Relaxed structures from a DFT study of gaseous tBu-dad; name: 1,4-di-tert-butyl-1,4-diazabutadiene

They can include metastable forms and fragments. An ion may have rearranged or come apart. Learned potentials proposed many of the starting structures.

The neutral form of the molecule with SMILES CC(C)(C)N=CC=NC(C)(C)C (10 C, 20 H and 2 N atoms, singlet), relaxed in ωB97X-D3(BJ):
32
pbc="F F F"
C -3.369 1.088 0.27
C -2.985 -0.363 0.582
C -3.731 -1.316 -0.362
C -3.334 -0.694 2.04
N -1.556 -0.683 0.432
C -0.715 0.187 0.064
C 0.715 -0.187 -0.066
N 1.556 0.682 -0.434
C 2.985 0.363 -0.582
C 3.369 -1.088 -0.269
C 3.335 0.693 -2.04
C 3.73 1.317 0.363
H -4.452 1.222 0.417
H -3.139 1.355 -0.774
H -2.851 1.798 0.934
H -4.821 -1.208 -0.239
H -3.453 -2.359 -0.15
H -3.477 -1.099 -1.412
H -3.052 -1.732 2.272
H -2.791 -0.028 2.729
H -4.414 -0.571 2.216
H -0.949 1.236 -0.181
H 0.949 -1.237 0.179
H 3.138 -1.355 0.775
H 2.853 -1.799 -0.933
H 4.452 -1.221 -0.415
H 3.054 1.731 -2.273
H 2.793 0.027 -2.729
H 4.416 0.571 -2.215
H 3.474 1.101 1.412
H 4.819 1.209 0.241
H 3.451 2.359 0.149

The cation of the molecule with SMILES CC(C)(C)N=CC=NC(C)(C)C (10 C, 20 H and 2 N atoms, charge +1, doublet), relaxed in ωB97X-D3(BJ):
32
pbc="F F F"
C -1.791 -0.422 1.77
C -2.356 0.396 0.599
C -3.746 0.978 0.941
C -2.394 -0.392 -0.72
N -1.48 1.525 0.4
C -0.429 2.127 0.139
C 0.879 1.467 -0.214
N 0.936 0.211 -0.215
C 2.173 -0.521 -0.548
C 1.799 -1.42 -1.736
C 3.363 0.373 -0.897
C 2.478 -1.376 0.692
H -2.462 -1.278 1.937
H -1.757 0.177 2.692
H -0.787 -0.798 1.533
H -4.431 0.132 1.097
H -4.132 1.595 0.118
H -3.711 1.575 1.863
H -2.78 0.228 -1.542
H -1.395 -0.771 -0.977
H -3.073 -1.246 -0.58
H -0.463 3.233 0.169
H 1.694 2.169 -0.445
H 0.945 -2.066 -1.484
H 1.539 -0.818 -2.62
H 2.653 -2.061 -1.997
H 3.649 1.024 -0.056
H 3.163 0.995 -1.784
H 4.233 -0.258 -1.131
H 1.622 -2.019 0.944
H 3.348 -2.019 0.491
H 2.712 -0.742 1.56

The anion of the molecule with SMILES CC(C)(C)N=CC=NC(C)(C)C (10 C, 20 H and 2 N atoms, charge -1, doublet), relaxed in ωB97X-D3(BJ):
32
pbc="F F F"
C -3.605 1.551 1.544
C -2.821 1.093 0.303
C -2.722 2.281 -0.678
C -3.597 -0.06 -0.367
N -1.508 0.665 0.775
C -0.652 0.224 -0.147
C 0.653 -0.224 0.146
N 1.508 -0.664 -0.775
C 2.821 -1.093 -0.303
C 3.596 0.058 0.371
C 2.722 -2.283 0.675
C 3.607 -1.548 -1.544
H -4.623 1.897 1.285
H -3.064 2.371 2.042
H -3.682 0.719 2.262
H -3.722 2.653 -0.969
H -2.183 1.993 -1.594
H -2.163 3.105 -0.206
H -3.081 -0.409 -1.275
H -3.665 -0.913 0.328
H -4.621 0.248 -0.65
H -0.92 0.183 -1.22
H 0.92 -0.183 1.22
H 3.664 0.914 -0.322
H 3.079 0.405 1.28
H 4.62 -0.25 0.653
H 2.163 -3.106 0.2
H 2.181 -1.997 1.591
H 3.721 -2.656 0.966
H 3.684 -0.714 -2.26
H 4.624 -1.894 -1.285
H 3.066 -2.367 -2.046

The neutral form of the molecule with SMILES C[C](C)N=CC=NC(C)(C)C (9 C, 17 H and 2 N atoms, doublet), relaxed in ωB97X-D3(BJ):
28
pbc="F F F"
C 3.745 0.053 -1.457
C 3.395 -0.338 -0.042
C 4.517 -0.732 0.874
N 2.178 -0.357 0.434
C 1.123 -0.015 -0.33
C -0.198 -0.052 0.236
N -1.216 0.27 -0.476
C -2.576 0.243 0.079
C -2.685 -0.196 1.545
C -3.125 1.669 -0.078
C -3.375 -0.72 -0.811
H 4.828 -0.009 -1.629
H 3.243 -0.605 -2.186
H 3.42 1.084 -1.675
H 5.245 0.093 0.971
H 5.07 -1.594 0.46
H 4.128 -0.992 1.867
H 1.212 0.296 -1.38
H -0.253 -0.368 1.291
H -2.131 0.48 2.216
H -3.741 -0.182 1.856
H -2.308 -1.22 1.694
H -2.552 2.374 0.545
H -3.043 1.993 -1.126
H -4.182 1.714 0.227
H -4.438 -0.726 -0.522
H -3.296 -0.416 -1.866
H -2.984 -1.746 -0.72

The cation of the molecule with SMILES C[C](C)N=CC=NC(C)(C)C (9 C, 17 H and 2 N atoms, charge +1, singlet), relaxed in ωB97X-D3(BJ):
28
pbc="F F F"
C 0.781 0.156 -2.254
C 1.276 -0.099 -0.824
C 2.003 1.096 -0.206
N 2.187 -1.219 -0.885
C 1.718 -2.191 -0.208
C 0.438 -1.814 0.404
N 0.158 -0.604 0.077
C -1.038 0.156 0.629
C -0.588 0.811 1.942
C -1.52 1.203 -0.374
C -2.168 -0.846 0.894
H 1.669 0.229 -2.896
H 0.164 -0.681 -2.611
H 0.217 1.091 -2.329
H 1.359 1.984 -0.177
H 2.874 1.317 -0.837
H 2.358 0.861 0.807
H 2.213 -3.16 -0.105
H -0.199 -2.42 1.048
H 0.183 1.577 1.783
H -1.457 1.3 2.405
H -0.203 0.061 2.649
H -0.763 1.968 -0.587
H -1.857 0.746 -1.315
H -2.382 1.719 0.073
H -3.068 -0.282 1.173
H -2.407 -1.435 -0.005
H -1.95 -1.524 1.732

The anion of the molecule with SMILES C[C](C)N=CC=NC(C)(C)C (9 C, 17 H and 2 N atoms, charge -1, singlet), relaxed in ωB97X-D3(BJ):
28
pbc="F F F"
C 3.063 0.722 -0.723
C 3.017 -0.349 0.345
C 4.334 -0.873 0.87
N 1.917 -0.824 0.819
C 0.672 -0.413 0.408
C -0.452 -1.021 1.017
N -1.754 -0.906 0.904
C -2.353 0.039 -0.037
C -2.001 -0.289 -1.502
C -3.876 -0.119 0.125
C -1.995 1.502 0.293
H 4.099 0.99 -0.989
H 2.546 0.394 -1.646
H 2.546 1.644 -0.393
H 4.952 -0.074 1.328
H 4.953 -1.329 0.071
H 4.14 -1.64 1.635
H 0.577 0.358 -0.363
H -0.141 -1.771 1.766
H -2.306 -1.324 -1.729
H -2.523 0.39 -2.201
H -0.92 -0.215 -1.687
H -4.167 -1.159 -0.092
H -4.163 0.096 1.167
H -4.434 0.558 -0.548
H -2.519 2.204 -0.382
H -2.297 1.727 1.33
H -0.915 1.684 0.216

The neutral form of the molecule with SMILES CC(C)(C)N=CC=[N] (6 C, 11 H and 2 N atoms, doublet), relaxed in ωB97X-D3(BJ):
19
pbc="F F F"
C -1.876 0.298 0.083
C -0.492 -0.36 -0.017
C -0.47 -1.66 0.799
C -0.154 -0.653 -1.482
N 0.434 0.556 0.67
C 1.43 1.058 0.08
C 2.327 1.98 0.842
N 3.333 2.523 0.344
H -2.649 -0.371 -0.327
H -2.118 0.519 1.132
H -1.898 1.242 -0.483
H -1.211 -2.373 0.406
H 0.525 -2.132 0.751
H -0.702 -1.453 1.854
H -0.167 0.261 -2.096
H 0.834 -1.131 -1.586
H -0.902 -1.344 -1.9
H 1.709 0.876 -0.969
H 2.049 2.165 1.898

The cation of the molecule with SMILES CC(C)(C)N=CC=[N] (6 C, 11 H and 2 N atoms, charge +1, singlet), relaxed in ωB97X-D3(BJ):
19
pbc="F F F"
C -1.927 0.041 -0.938
C -0.565 -0.632 -0.749
C -0.683 -2.027 -0.13
C 0.271 -0.63 -2.03
N 0.173 0.194 0.231
C 0.741 0.83 0.984
C 2.765 3.093 3.66
N 2.192 2.453 2.905
H -2.504 -0.552 -1.662
H -2.491 0.075 0.006
H -1.818 1.06 -1.335
H -1.23 -2.67 -0.835
H 0.307 -2.472 0.045
H -1.243 -1.999 0.816
H 0.387 0.388 -2.431
H 1.265 -1.07 -1.861
H -0.252 -1.238 -2.782
H 1.304 1.459 1.729
H 3.307 3.698 4.375

The anion of the molecule with SMILES CC(C)(C)N=CC=[N] (6 C, 11 H and 2 N atoms, charge -1, singlet), relaxed in ωB97X-D3(BJ):
19
pbc="F F F"
C -1.805 0.26 0.579
C -0.417 -0.335 0.291
C -0.006 -1.254 1.452
C -0.481 -1.159 -1.005
N 0.527 0.79 0.297
C 1.24 1.07 -0.722
C 2.224 2.205 -0.791
N 2.907 2.456 -1.814
H -2.566 -0.531 0.697
H -1.768 0.861 1.501
H -2.112 0.924 -0.245
H -0.728 -2.079 1.589
H 0.99 -1.685 1.262
H 0.053 -0.671 2.385
H -0.786 -0.54 -1.863
H 0.495 -1.61 -1.245
H -1.217 -1.975 -0.893
H 1.201 0.497 -1.669
H 2.247 2.775 0.193

The neutral form of the molecule with SMILES [CH2]C(C)(C)N=CC=NC(C)(C)C (10 C, 19 H and 2 N atoms, doublet), relaxed in ωB97X-D3(BJ):
31
pbc="F F F"
C -3.54 0.803 -0.078
C -3.101 -0.534 0.446
C -3.707 -1.661 -0.403
C -3.517 -0.693 1.916
N -1.634 -0.76 0.42
C -0.848 0.139 0.003
C 0.613 -0.114 -0.008
N 1.399 0.787 -0.42
C 2.857 0.587 -0.451
C 3.449 1.695 0.431
C 3.342 -0.783 0.035
C 3.276 0.803 -1.912
H -3.597 1.674 0.583
H -3.693 0.96 -1.15
H -4.807 -1.627 -0.361
H -3.394 -1.561 -1.455
H -3.364 -2.638 -0.033
H -4.613 -0.637 2.014
H -3.071 0.104 2.531
H -3.171 -1.662 2.304
H -1.166 1.13 -0.363
H 0.92 -1.108 0.359
H 3.096 2.681 0.093
H 4.55 1.678 0.385
H 3.142 1.561 1.48
H 2.936 -1.601 -0.58
H 4.44 -0.829 -0.032
H 3.064 -0.966 1.085
H 4.373 0.765 -2.009
H 2.922 1.781 -2.269
H 2.843 0.024 -2.558

The cation of the molecule with SMILES [CH2]C(C)(C)N=CC=NC(C)(C)C (10 C, 19 H and 2 N atoms, charge +1, singlet), relaxed in ωB97X-D3(BJ):
31
pbc="F F F"
C 1.954 0.739 -0.316
C 1.277 -0.461 0.397
C 1.373 -1.794 -0.353
C 1.84 0.845 -1.834
N 1.978 -0.646 1.65
C 1.173 -0.503 2.625
C -0.173 -0.205 2.131
N -0.156 -0.169 0.846
C -1.384 0.189 0.022
C -2.639 -0.132 0.844
C -1.42 -0.632 -1.267
C -1.323 1.696 -0.26
H 1.62 1.664 0.182
H 3.017 0.631 -0.06
H 2.439 -2.038 -0.449
H 0.934 -1.741 -1.353
H 0.886 -2.595 0.222
H 2.463 1.687 -2.171
H 0.821 1.036 -2.196
H 2.222 -0.057 -2.335
H 1.461 -0.6 3.675
H -1.072 -0.03 2.72
H -2.769 0.536 1.708
H -3.515 0.019 0.198
H -2.651 -1.18 1.18
H -0.576 -0.418 -1.931
H -2.337 -0.363 -1.81
H -1.459 -1.711 -1.06
H -1.279 2.271 0.677
H -2.239 1.989 -0.794
H -0.467 1.974 -0.887

The anion of the molecule with SMILES [CH2]C(C)(C)N=CC=NC(C)(C)C (10 C, 19 H and 2 N atoms, charge -1, singlet), relaxed in ωB97X-D3(BJ):
31
pbc="F F F"
C -1.235 -0.136 -0.216
C -2.341 -0.327 0.845
C -2.611 -1.81 1.128
C -3.646 0.387 0.491
N -1.79 0.272 2.094
C -0.539 0.442 1.935
C 0.088 0.072 0.602
N 1.021 1.051 0.169
C 2.073 0.561 -0.689
C 3.088 -0.356 0.053
C 1.572 -0.214 -1.939
C 2.844 1.797 -1.184
H -1.394 0.796 -0.783
H -1.19 -0.972 -0.933
H -3.084 -2.298 0.258
H -1.668 -2.336 1.348
H -3.278 -1.921 2
H -4.065 -0.008 -0.451
H -3.463 1.466 0.363
H -4.393 0.256 1.292
H 0.083 0.863 2.739
H 0.532 -0.949 0.772
H 3.537 0.206 0.889
H 3.899 -0.723 -0.606
H 2.58 -1.239 0.477
H 0.831 0.399 -2.479
H 2.395 -0.469 -2.635
H 1.08 -1.158 -1.647
H 3.715 1.528 -1.813
H 3.191 2.378 -0.315
H 2.165 2.443 -1.766

The neutral form of the molecule with SMILES [CH]=NC(C)(C)C (5 C, 10 H and 1 N atoms, doublet), relaxed in ωB97X-D3(BJ):
16
pbc="F F F"
C -1.054 2.125 -0.305
N -0.346 1.222 -0.732
C 0.05 -0.035 -0.065
C -0.457 -1.178 -0.951
C 1.582 -0.038 -0.013
C -0.541 -0.137 1.344
H -1.311 3.046 -0.861
H -0.053 -1.085 -1.971
H -1.556 -1.164 -1.01
H -0.143 -2.149 -0.536
H 1.949 0.798 0.603
H 2.003 0.066 -1.024
H 1.946 -0.98 0.426
H -0.199 0.7 1.971
H -0.23 -1.082 1.817
H -1.64 -0.108 1.307

The cation of the molecule with SMILES [CH]=NC(C)(C)C (5 C, 10 H and 1 N atoms, charge +1, singlet), relaxed in ωB97X-D3(BJ):
16
pbc="F F F"
C -0.883 2.221 -0.799
N -0.485 1.221 -0.439
C 0.036 -0.091 0.033
C -0.497 -1.133 -0.953
C 1.562 0.028 0.002
C -0.515 -0.277 1.448
H -1.264 3.178 -1.143
H -0.133 -0.946 -1.973
H -1.596 -1.161 -0.953
H -0.128 -2.118 -0.632
H 1.917 0.821 0.676
H 1.93 0.218 -1.017
H 1.98 -0.929 0.346
H -0.163 0.515 2.125
H -0.147 -1.241 1.828
H -1.614 -0.304 1.452

The anion of the molecule with SMILES [CH]=NC(C)(C)C (5 C, 10 H and 1 N atoms, charge -1, singlet), relaxed in ωB97X-D3(BJ):
16
pbc="F F F"
C 1.924 -1.318 0.115
N 1.478 -0.176 -0.302
C 0.031 0.096 -0.053
C -0.266 0.091 1.452
C -0.263 1.486 -0.633
C -0.842 -0.952 -0.755
H 3.02 -1.345 -0.155
H -0.001 -0.896 1.862
H -1.331 0.311 1.662
H 0.357 0.846 1.961
H -0.028 1.499 -1.71
H 0.38 2.238 -0.145
H -1.322 1.776 -0.494
H -1.921 -0.758 -0.601
H -0.581 -1.948 -0.365
H -0.635 -0.949 -1.839

The neutral form of the molecule with SMILES CC(C)(C)N=[C]C=NC(C)(C)C (10 C, 19 H and 2 N atoms, doublet), relaxed in ωB97X-D3(BJ):
31
pbc="F F F"
C 3.92 0.555 -1.366
C 2.666 -0.322 -1.398
C 1.657 0.195 -2.425
C 3.031 -1.782 -1.676
N 2.095 -0.291 -0.025
C 0.989 0.056 0.306
C -0.227 0.436 0.81
N -1.232 -0.424 0.885
C -2.501 0.087 1.428
C -3.051 1.217 0.541
C -2.314 0.581 2.872
C -3.478 -1.095 1.415
H 3.659 1.6 -1.137
H 4.425 0.53 -2.344
H 4.621 0.197 -0.598
H 0.742 -0.418 -2.417
H 2.092 0.161 -3.436
H 1.374 1.237 -2.206
H 3.727 -2.158 -0.911
H 2.131 -2.416 -1.666
H 3.511 -1.87 -2.663
H -0.29 1.492 1.117
H -2.395 2.101 0.553
H -3.145 0.872 -0.501
H -4.046 1.532 0.894
H -1.881 -0.216 3.495
H -3.282 0.875 3.306
H -1.645 1.455 2.921
H -4.465 -0.8 1.808
H -3.605 -1.471 0.388
H -3.084 -1.918 2.03

The cation of the molecule with SMILES CC(C)(C)N=[C]C=NC(C)(C)C (10 C, 19 H and 2 N atoms, charge +1, singlet), relaxed in ωB97X-D3(BJ):
31
pbc="F F F"
C 1.989 1.376 -3.19
C 2.303 0.288 -2.16
C 2.087 -1.122 -2.716
C 3.689 0.462 -1.533
N 1.325 0.451 -1.065
C 0.56 0.555 -0.226
C -0.426 0.667 0.844
N -1.174 -0.34 0.981
C -2.222 -0.385 2.017
C -1.88 -1.617 2.869
C -3.53 -0.616 1.245
C -2.309 0.873 2.881
H 0.971 1.262 -3.592
H 2.701 1.279 -4.021
H 2.1 2.381 -2.757
H 2.269 -1.886 -1.947
H 2.801 -1.28 -3.537
H 1.069 -1.242 -3.115
H 3.806 1.463 -1.094
H 3.877 -0.299 -0.762
H 4.442 0.343 -2.325
H -0.418 1.605 1.418
H -1.804 -2.516 2.242
H -0.928 -1.476 3.404
H -2.673 -1.774 3.615
H -3.77 0.247 0.606
H -4.354 -0.755 1.96
H -3.457 -1.514 0.614
H -3.113 0.748 3.62
H -1.378 1.054 3.441
H -2.552 1.767 2.284

The anion of the molecule with SMILES CC(C)(C)N=[C]C=NC(C)(C)C (10 C, 19 H and 2 N atoms, charge -1, singlet), relaxed in ωB97X-D3(BJ):
31
pbc="F F F"
C 1.848 -1.701 -2.453
C 1.895 -1.01 -1.085
C 3.303 -0.463 -0.825
C 1.513 -2.005 0.018
N 0.978 0.166 -1.078
C -0.273 -0.088 -1.191
C -1.303 0.916 -1.276
N -2.13 1.444 -0.428
C -1.95 1.205 1.011
C -2.069 -0.289 1.357
C -0.604 1.763 1.508
C -3.088 1.965 1.713
H 2.114 -0.984 -3.248
H 2.547 -2.557 -2.502
H 0.823 -2.055 -2.644
H 3.57 0.273 -1.6
H 4.061 -1.267 -0.82
H 3.332 0.056 0.148
H 2.21 -2.862 0.05
H 0.491 -2.375 -0.161
H 1.526 -1.505 1.001
H -1.534 1.153 -2.336
H -1.305 -0.878 0.829
H -1.958 -0.45 2.444
H -3.058 -0.668 1.047
H 0.238 1.246 1.028
H -0.517 1.66 2.606
H -0.529 2.833 1.252
H -3.036 1.849 2.81
H -4.064 1.592 1.361
H -3.031 3.037 1.466
